Relaxed structures from a DFT study of the gas-phase addition MoO2I2 + CH3OH → Mo(OHCH2O)(OH)I2

They can include metastable forms and fragments. Learned potentials proposed many of the starting structures.

A free molecule (1 C, 4 H, 2 I, 1 Mo and 3 O atoms, triplet), relaxed in ωB97X-D3(BJ):
11
pbc="F F F"
Mo -0.331 0.908 -0.129
I 1.173 2.256 1.509
I -0.797 2.762 -1.893
O -2.109 0.59 0.322
H -2.774 1.09 -0.175
O 0.564 -0.395 -1.166
C 0.821 -1.443 -0.283
H 1.902 -1.641 -0.2
H 0.273 -2.352 -0.576
O 0.284 -1.012 0.992
H 0.996 -0.761 1.599

A free molecule (1 C, 4 H, 2 I, 1 Mo and 3 O atoms, singlet), relaxed in ωB97X-D3(BJ):
11
pbc="F F F"
Mo -0.859 0.516 -0.176
I -1.789 2.394 -1.703
I -3.024 -0.827 0.221
O -0.216 1.63 1.188
H -0.325 2.584 1.061
O 0.457 -0.28 -1.274
C 1.106 -1.199 -0.448
H 0.919 -2.23 -0.784
H 2.186 -0.991 -0.386
O 0.489 -1.056 0.854
H 1.055 -0.541 1.447

The reactants' complex (1 C, 4 H, 2 I, 1 Mo and 3 O atoms, singlet), relaxed in ωB97X-D3(BJ):
11
pbc="F F F"
Mo -0.845 1.123 -0.488
I -2.259 3.002 -1.59
I -3.013 -0.148 0.411
O -0.009 0.475 -1.773
O 0.205 1.98 0.478
C 1.37 -1.034 0.437
H 1.977 -0.131 0.569
H 1.679 -1.799 1.164
H 1.478 -1.404 -0.594
O 0.007 -0.651 0.697
H -0.59 -1.413 0.689
